Relaxed structures from a DFT study of these cases:
- Ta (Im-3m)
- pseudomorphic Ta on Pd(100)

They can include metastable forms and reference structures, such as a clean host or a free molecule. Learned potentials proposed many of the starting structures, and made any amorphous part.

Whole layers (Pd9Ta, net moment 2.9 μB), relaxed in r2SCAN+rVV10 with the first 2 atoms held:
10
Lattice="2.7509 0 0 0 2.7509 0 0 0 37.6" pbc="T T F"
Pd 0 0 2
Pd 1.375 1.375 3.945
Pd 0 0 5.886
Pd 1.375 1.375 7.84
Pd 0 0 9.794
Pd 1.375 1.375 11.742
Pd 0 0 13.683
Pd 1.375 1.375 15.647
Pd 0 0 17.663
Ta 1.375 1.375 19.624

Whole layers (Pd9Ta), relaxed in PBEsol with the first 2 atoms held:
10
Lattice="2.7403 0 0 0 2.7403 0 0 0 37.4549" pbc="T T F"
Pd 0 0 1.992
Pd 1.37 1.37 3.93
Pd 0 0 5.862
Pd 1.37 1.37 7.799
Pd 0 0 9.734
Pd 1.37 1.37 11.671
Pd 0 0 13.607
Pd 1.37 1.37 15.56
Pd 0 0 17.564
Ta 1.37 1.37 19.517

Whole layers (Pd9Ta), relaxed in rev-vdW-DF2 with the first 2 atoms held:
10
Lattice="2.769 0 0 0 2.769 0 0 0 37.8474" pbc="T T F"
Pd 0 0 2.013
Pd 1.385 1.385 3.971
Pd 0 0 5.924
Pd 1.385 1.385 7.881
Pd 0 0 9.836
Pd 1.385 1.385 11.793
Pd 0 0 13.75
Pd 1.385 1.385 15.725
Pd 0 0 17.75
Ta 1.385 1.385 19.711

Whole layers (Pd9Ta, net moment 1.8 μB), relaxed in RPBE with the first 2 atoms held:
10
Lattice="2.8144 0 0 0 2.8144 0 0 0 38.4671" pbc="T T F"
Pd 0 0 2.046
Pd 1.407 1.407 4.036
Pd 0 0 6.02
Pd 1.407 1.407 8.013
Pd 0 0 10.004
Pd 1.407 1.407 11.996
Pd 0 0 13.985
Pd 1.407 1.407 15.993
Pd 0 0 18.061
Ta 1.407 1.407 20.023

Whole layers (Pd9Ta2, net moment 3 μB), relaxed in r2SCAN+rVV10 with the first 2 atoms held:
11
Lattice="2.7509 0 0 0 2.7509 0 0 0 37.6" pbc="T T F"
Pd 0 0 2
Pd 1.375 1.375 3.945
Pd 2.75 2.75 5.885
Pd 1.373 1.373 7.839
Pd 2.747 2.747 9.792
Pd 1.371 1.371 11.74
Pd 2.745 2.745 13.681
Pd 1.369 1.369 15.642
Pd 2.745 2.745 17.665
Ta 1.369 1.369 19.665
Ta 2.745 2.745 21.89

Whole layers (Pd9Ta2), relaxed in PBEsol with the first 2 atoms held:
11
Lattice="2.7403 0 0 0 2.7403 0 0 0 37.4549" pbc="T T F"
Pd 0 0 1.992
Pd 1.37 1.37 3.93
Pd 0 0 5.862
Pd 1.37 1.37 7.799
Pd 2.74 2.74 9.734
Pd 1.369 1.369 11.67
Pd 2.74 2.74 13.607
Pd 1.369 1.369 15.559
Pd 2.74 2.74 17.574
Ta 1.369 1.369 19.566
Ta 2.74 2.74 21.784

Whole layers (Pd9Ta2), relaxed in rev-vdW-DF2 with the first 2 atoms held:
11
Lattice="2.769 0 0 0 2.769 0 0 0 37.8474" pbc="T T F"
Pd 0 0 2.013
Pd 1.385 1.385 3.971
Pd 2.769 2.769 5.923
Pd 1.384 1.384 7.881
Pd 2.768 2.768 9.835
Pd 1.383 1.383 11.792
Pd 2.768 2.768 13.75
Pd 1.383 1.383 15.723
Pd 2.767 2.767 17.762
Ta 1.383 1.383 19.759
Ta 2.767 2.767 21.981

Whole layers (Pd9Ta2, net moment 1.9 μB), relaxed in RPBE with the first 2 atoms held:
11
Lattice="2.8144 0 0 0 2.8144 0 0 0 38.4671" pbc="T T F"
Pd 0 0 2.046
Pd 1.407 1.407 4.036
Pd 0.002 0.002 6.019
Pd 1.412 1.412 8.013
Pd 0.007 0.007 10.005
Pd 1.416 1.416 11.996
Pd 0.011 0.011 13.986
Pd 1.419 1.419 15.992
Pd 0.012 0.012 18.072
Ta 1.419 1.419 20.081
Ta 0.011 0.011 22.302

Whole layers (Pd9Ta3, net moment 3 μB), relaxed in r2SCAN+rVV10 with the first 2 atoms held:
12
Lattice="2.7509 0 0 0 2.7509 0 0 0 37.6" pbc="T T F"
Pd 0 0 2
Pd 1.375 1.375 3.945
Pd 0 0 5.885
Pd 1.375 1.375 7.839
Pd 0 0 9.792
Pd 1.375 1.375 11.739
Pd 0 0 13.681
Pd 1.375 1.375 15.643
Pd 0 0 17.66
Ta 1.375 1.375 19.661
Ta 0 0 22.004
Ta 1.375 1.375 24.319

Whole layers (Pd9Ta3), relaxed in PBEsol with the first 2 atoms held:
12
Lattice="2.7403 0 0 0 2.7403 0 0 0 37.4549" pbc="T T F"
Pd 0 0 1.992
Pd 1.37 1.37 3.93
Pd 0 0 5.862
Pd 1.37 1.37 7.798
Pd 0 0 9.733
Pd 1.37 1.37 11.668
Pd 0 0 13.605
Pd 1.37 1.37 15.557
Pd 0 0 17.561
Ta 1.37 1.37 19.558
Ta 0 0 21.895
Ta 1.37 1.37 24.194

Whole layers (Pd9Ta3), relaxed in rev-vdW-DF2 with the first 2 atoms held:
12
Lattice="2.769 0 0 0 2.769 0 0 0 37.8474" pbc="T T F"
Pd 0 0 2.013
Pd 1.385 1.385 3.971
Pd 0 0 5.923
Pd 1.385 1.385 7.879
Pd 0 0 9.835
Pd 1.385 1.385 11.79
Pd 0 0 13.747
Pd 1.385 1.385 15.721
Pd 0 0 17.75
Ta 1.385 1.385 19.751
Ta 0 0 22.09
Ta 1.384 1.384 24.396

Whole layers (Pd9Ta3, net moment 1.9 μB), relaxed in RPBE with the first 2 atoms held:
12
Lattice="2.8144 0 0 0 2.8144 0 0 0 38.4671" pbc="T T F"
Pd 0 0 2.046
Pd 1.407 1.407 4.036
Pd 0 0 6.019
Pd 1.407 1.407 8.011
Pd 0 0 10.003
Pd 1.407 1.407 11.993
Pd 0 0 13.982
Pd 1.407 1.407 15.989
Pd 0 0 18.06
Ta 1.407 1.407 20.069
Ta 0 0 22.417
Ta 1.407 1.407 24.723

Whole layers (Pd9Ta, net moment 2.6 μB), relaxed in r2SCAN+rVV10 with the first 2 atoms held:
10
Lattice="2.7509 0 0 0 2.7509 0 0 0 37.6" pbc="T T F"
Pd 0 0 2
Pd 1.375 1.375 3.945
Pd 0 0 5.888
Pd 1.375 1.375 7.843
Pd 0 0 9.792
Pd 1.375 1.375 11.74
Pd 0 0 13.698
Pd 1.375 1.375 15.729
Ta 0 0 17.687
Pd 1.375 1.375 19.621

Whole layers (Pd9Ta), relaxed in PBEsol with the first 2 atoms held:
10
Lattice="2.7403 0 0 0 2.7403 0 0 0 37.4549" pbc="T T F"
Pd 0 0 1.992
Pd 1.37 1.37 3.93
Pd 0 0 5.862
Pd 1.37 1.37 7.796
Pd 0 0 9.731
Pd 1.37 1.37 11.672
Pd 0 0 13.62
Pd 1.37 1.37 15.639
Ta 0 0 17.595
Pd 1.37 1.37 19.519

Whole layers (Pd9Ta), relaxed in rev-vdW-DF2 with the first 2 atoms held:
10
Lattice="2.769 0 0 0 2.769 0 0 0 37.8474" pbc="T T F"
Pd 0 0 2.013
Pd 1.385 1.385 3.971
Pd 0 0 5.923
Pd 1.385 1.385 7.878
Pd 0 0 9.833
Pd 1.385 1.385 11.794
Pd 0 0 13.764
Pd 1.385 1.385 15.806
Ta 0 0 17.766
Pd 1.385 1.385 19.702

Whole layers (Pd9Ta, net moment 1.4 μB), relaxed in RPBE with the first 2 atoms held:
10
Lattice="2.8144 0 0 0 2.8144 0 0 0 38.4671" pbc="T T F"
Pd 0 0 2.046
Pd 1.407 1.407 4.036
Pd 0 0 6.02
Pd 1.407 1.407 8.011
Pd 0 0 10.001
Pd 1.407 1.407 11.996
Pd 0 0 13.998
Pd 1.407 1.407 16.084
Ta 0 0 18.046
Pd 1.407 1.407 19.992
